Relaxed structures: Pnma Cr3C(011) on F-43m ZnS(110)

1 cell of Cr3C(011) on 2 of ZnS(110), with [100] along [001]; the film is strained by +3.5% and −4.3% in the plane and +1.0% along its normal. The learned potential PET-MAD placed the film on the substrate, for up to three pairs of terminations. DFT then relaxed up to 6 Å on each side of the interface, with the rest of the substrate held and the rest of the film rigid, and the same atoms of each slab alone.

The interface (16 C, 48 Cr, 20 S and 20 Zn atoms), relaxed in r2SCAN+rVV10:
104
Lattice="0 5.3705 0 -7.595 0 0 0 0 46.08" pbc="T T F"
S -3.799 4.121 6.801
S -0.002 4.121 6.801
Zn -5.699 3.067 7.366
Zn -1.902 3.067 7.366
Zn -7.593 5.366 8.741
Zn -3.796 5.366 8.741
S -5.695 1.343 8.842
S -1.898 1.343 8.842
Zn -5.695 2.696 10.748
Zn -1.898 2.696 10.748
S -7.594 4.047 10.699
S -3.796 4.047 10.699
Zn -3.798 0 12.619
Zn 0 0 12.619
S -5.696 1.343 12.619
S -1.899 1.343 12.619
Zn -5.696 2.685 14.518
Zn -1.899 2.685 14.518
S -3.798 4.028 14.518
S 0 4.028 14.518
Zn -3.798 0 16.417
Zn 0 0 16.417
S -5.696 1.343 16.417
S -1.899 1.343 16.417
Zn -5.696 2.685 18.315
Zn -1.899 2.685 18.315
S -3.798 4.028 18.315
S 0 4.028 18.315
Zn -3.788 0.033 20.195
S -5.701 1.329 20.208
S -1.881 1.337 20.219
Zn -7.593 5.365 20.204
S -3.771 3.969 22.017
Zn -5.692 2.634 22.109
Zn -1.841 2.67 22.122
S -7.554 4.048 22.098
S -1.702 1.64 24.203
Zn -3.903 4.403 24.222
Zn -0.295 4.921 24.215
S -5.488 1.709 24.263
Cr -3.524 1.238 25.836
Cr -7.303 2.209 25.833
Cr -5.727 0.14 25.859
Cr -1.909 3.251 25.852
C -6.099 3.606 26.623
Cr -3.984 4.035 26.624
Cr -0.193 4.73 26.643
C -2.307 5.172 26.635
Cr -1.406 1.356 27.395
Cr -5.205 2.047 27.394
C -6.926 1.005 27.543
C -3.13 2.393 27.539
Cr -1.879 3.936 28.203
Cr -5.67 4.826 28.201
Cr -3.52 0.478 28.412
Cr -7.325 2.922 28.404
Cr -0.278 0.198 29.213
Cr -4.081 3.204 29.2
Cr -5.793 1.308 29.683
Cr -1.994 2.085 29.7
C -0.737 3.7 30.047
C -4.534 5.071 30.041
Cr -6.255 4.005 30.385
Cr -2.446 4.78 30.388
Cr -3.774 1.312 31.104
Cr -7.574 2.091 31.113
C -1.642 1.025 31.417
C -5.462 2.378 31.385
Cr -4.218 3.962 31.772
Cr -0.449 4.766 31.812
Cr -5.927 0.526 32.249
Cr -2.201 2.866 32.26
Cr -6.432 3.229 32.941
Cr -2.704 0.202 32.95
Cr -0.593 1.332 33.389
Cr -4.415 2.138 33.426
C -3.172 3.725 33.813
C -6.995 5.076 33.78
Cr -1.059 4.008 34.085
Cr -4.861 4.791 34.094
Cr -6.207 1.331 34.786
Cr -2.402 2.087 34.795
C -4.097 1.046 35.164
C -0.303 2.382 35.152
Cr -6.683 4.014 35.527
Cr -2.881 4.784 35.545
Cr -0.809 0.546 36.013
Cr -4.607 2.88 36.022
Cr -5.157 0.198 36.695
Cr -1.355 3.228 36.692
Cr -3.019 1.308 37.058
Cr -6.818 2.124 37.052
C -5.588 3.689 37.626
C -1.793 5.108 37.621
Cr -3.511 3.998 37.892
Cr -7.308 4.801 37.881
Cr -0.922 1.409 38.595
Cr -4.718 2.015 38.6
C -6.484 1.027 38.747
C -2.686 2.4 38.76
Cr -1.378 3.846 39.182
Cr -5.186 4.95 39.182
Cr -3.014 0.432 39.292
Cr -6.814 2.993 39.289

The strained slab of Pnma Cr3C(011) alone (16 C and 48 Cr atoms), relaxed in r2SCAN+rVV10:
64
Lattice="0 5.3705 0 -7.595 0 0 0 0 26.88" pbc="T T F"
Cr -5.678 0.244 6.801
Cr -3.475 1.165 6.85
Cr -7.272 2.216 6.849
Cr -1.875 3.135 6.812
C -6.014 3.661 7.293
C -2.222 5.09 7.311
Cr -3.947 4.032 7.431
Cr -0.15 4.719 7.433
Cr -1.377 1.281 8.178
Cr -5.174 2.099 8.17
C -6.883 0.99 8.462
C -3.086 2.389 8.464
Cr -1.873 3.948 9.021
Cr -5.668 4.798 9.009
Cr -3.533 0.478 9.308
Cr -7.336 2.901 9.307
Cr -4.084 3.198 10.045
Cr -0.282 0.182 10.05
Cr -5.807 1.297 10.514
Cr -2.006 2.08 10.53
C -0.764 3.697 10.908
C -4.565 5.057 10.897
Cr -6.266 3.992 11.226
Cr -2.46 4.774 11.233
Cr -3.78 1.304 11.946
Cr -7.579 2.083 11.956
C -5.467 2.369 12.227
C -1.647 1.016 12.259
Cr -4.223 3.954 12.614
Cr -0.454 4.758 12.654
Cr -5.932 0.517 13.091
Cr -2.207 2.858 13.102
Cr -2.709 0.194 13.792
Cr -6.437 3.221 13.783
Cr -0.598 1.324 14.231
Cr -4.421 2.13 14.268
C -7 5.067 14.622
C -3.177 3.716 14.655
Cr -1.065 3.999 14.927
Cr -4.866 4.782 14.936
Cr -6.213 1.323 15.628
Cr -2.407 2.079 15.636
C -4.102 1.038 16.006
C -0.308 2.374 15.994
Cr -6.688 4.006 16.369
Cr -2.886 4.776 16.387
Cr -0.814 0.538 16.855
Cr -4.613 2.872 16.863
Cr -5.162 0.19 17.537
Cr -1.36 3.219 17.534
Cr -3.024 1.3 17.9
Cr -6.823 2.116 17.894
C -5.593 3.681 18.468
C -1.798 5.099 18.463
Cr -3.516 3.99 18.734
Cr -7.314 4.792 18.723
Cr -0.927 1.401 19.437
Cr -4.723 2.006 19.442
C -6.489 1.019 19.589
C -2.691 2.391 19.602
Cr -1.383 3.838 20.024
Cr -5.191 4.942 20.024
Cr -3.02 0.424 20.134
Cr -6.819 2.984 20.131

The interface (16 C, 48 Cr, 20 S and 20 Zn atoms), relaxed in r2SCAN+rVV10:
104
Lattice="0 5.3705 0 -7.595 0 0 0 0 46.08" pbc="T T F"
S -3.799 4.121 6.685
S -0.002 4.121 6.685
Zn -5.699 3.067 7.25
Zn -1.902 3.067 7.25
Zn -7.593 5.366 8.625
Zn -3.796 5.366 8.625
S -5.695 1.343 8.727
S -1.898 1.343 8.727
Zn -5.695 2.696 10.633
Zn -1.898 2.696 10.633
S -7.594 4.047 10.584
S -3.796 4.047 10.584
Zn -3.798 0 12.504
Zn 0 0 12.504
S -5.696 1.343 12.504
S -1.899 1.343 12.504
Zn -5.696 2.685 14.403
Zn -1.899 2.685 14.403
S -3.798 4.028 14.403
S 0 4.028 14.403
Zn -3.798 0 16.301
Zn 0 0 16.301
S -5.696 1.343 16.301
S -1.899 1.343 16.301
Zn -5.696 2.685 18.2
Zn -1.899 2.685 18.2
S -3.798 4.028 18.2
S 0 4.028 18.2
Zn -3.838 0.005 20.105
S -1.918 1.317 20.066
S -5.722 1.355 20.099
Zn -0.004 5.365 20.119
Zn -1.935 2.769 21.846
Zn -5.777 2.702 21.987
S -3.852 4.027 21.997
S -0.039 4.066 22.046
S -5.749 1.151 23.812
S -1.821 1.49 23.778
Zn -3.78 5.112 24.074
Zn -0.219 5.179 24.181
Cr -5.372 2.714 25.416
Cr -1.792 3.313 25.391
C -6.989 3.737 25.68
C -3.42 2.472 25.946
Cr -5.841 0.033 25.969
Cr -2.244 0.815 25.989
Cr -0.041 1.975 26.469
Cr -3.82 4.361 26.498
Cr -0.669 4.687 26.869
Cr -4.509 1.713 27.335
Cr -6.186 3.551 27.623
Cr -2.287 2.709 27.652
C -1.125 1.07 27.937
C -4.908 5.125 28.02
Cr -6.641 0.771 28.299
Cr -2.795 0.025 28.353
Cr -0.329 2.69 29.044
Cr -4.122 3.519 29.092
C -5.79 2.406 29.301
C -2.025 3.763 29.402
Cr -0.783 0.002 29.717
Cr -4.585 0.815 29.766
Cr -2.517 1.893 30.211
Cr -6.317 4.292 30.178
Cr -6.801 1.588 30.887
Cr -3.073 4.615 30.897
Cr -0.962 3.485 31.335
Cr -4.785 2.679 31.372
C -7.364 5.112 31.726
C -3.541 1.093 31.759
Cr -5.23 0.026 32.04
Cr -1.429 0.81 32.032
Cr -2.757 2.726 32.791
Cr -6.553 3.505 32.782
C -0.645 2.439 33.063
C -4.42 3.792 33.095
Cr -6.997 0.855 33.45
Cr -3.227 0.051 33.489
Cr -4.98 1.951 33.937
Cr -1.11 4.291 33.927
Cr -1.659 1.597 34.599
Cr -5.473 4.636 34.609
Cr -7.214 2.717 35.113
Cr -3.409 3.512 35.095
C -2.189 5.13 35.431
C -5.99 1.099 35.458
Cr -0.085 0.054 35.799
Cr -3.881 0.816 35.802
Cr -5.228 2.739 36.505
Cr -1.433 3.497 36.496
C -3.128 2.476 36.87
C -6.922 3.765 36.875
Cr -5.71 0.035 37.2
Cr -1.909 0.83 37.186
Cr -7.393 1.928 37.795
Cr -3.589 4.323 37.779
Cr -4.199 1.63 38.362
Cr -0.409 4.612 38.359
Cr -2.039 2.638 38.766
Cr -5.82 3.582 38.767
C -1.004 0.989 39.102
C -4.794 5.248 39.1
Cr -6.477 0.851 39.394
Cr -2.675 5.367 39.396

The strained slab of Pnma Cr3C(011) alone (16 C and 48 Cr atoms), relaxed in r2SCAN+rVV10:
64
Lattice="0 5.3705 0 -7.595 0 0 0 0 28" pbc="T T F"
Cr -5.441 2.732 7.004
Cr -1.644 3.547 7
C -3.336 2.594 7.306
C -7.134 3.689 7.295
Cr -2.299 0.944 7.66
Cr -6.093 5.341 7.657
Cr -0.156 1.932 8.053
Cr -3.952 4.355 8.054
Cr -4.558 1.7 8.684
Cr -0.761 4.589 8.67
Cr -2.416 2.747 9.23
Cr -6.219 3.546 9.222
C -1.195 1.092 9.564
C -4.992 5.191 9.564
Cr -2.888 0.066 9.905
Cr -6.692 0.842 9.906
Cr -0.411 2.733 10.65
Cr -4.206 3.544 10.651
C -5.895 2.474 10.949
C -2.106 3.811 10.978
Cr -0.875 0.041 11.331
Cr -4.661 0.878 11.324
Cr -2.611 1.933 11.786
Cr -6.399 4.352 11.778
Cr -6.898 1.628 12.476
Cr -3.17 4.656 12.485
Cr -1.059 3.526 12.924
Cr -4.882 2.72 12.961
C -3.639 1.133 13.348
C -7.461 5.153 13.315
Cr -5.327 0.067 13.629
Cr -1.526 0.85 13.62
Cr -2.854 2.767 14.38
Cr -6.65 3.546 14.37
C -0.743 2.48 14.651
C -4.517 3.833 14.684
Cr -7.094 0.896 15.039
Cr -3.324 0.091 15.078
Cr -5.077 1.992 15.526
Cr -1.207 4.332 15.515
Cr -1.756 1.638 16.188
Cr -5.57 4.677 16.198
Cr -7.311 2.758 16.702
Cr -3.506 3.553 16.684
C -6.087 1.139 17.046
C -2.286 5.171 17.02
Cr -0.182 0.094 17.387
Cr -3.978 0.857 17.39
Cr -5.325 2.779 18.093
Cr -1.53 3.538 18.085
C -3.226 2.517 18.458
C -7.019 3.806 18.464
Cr -5.807 0.076 18.788
Cr -2.006 0.87 18.774
Cr -7.49 1.969 19.384
Cr -3.686 4.363 19.368
Cr -0.506 4.653 19.948
Cr -4.296 1.671 19.951
Cr -2.136 2.679 20.355
Cr -5.917 3.623 20.355
C -1.101 1.03 20.691
C -4.891 5.289 20.689
Cr -2.772 0.037 20.985
Cr -6.574 0.892 20.982
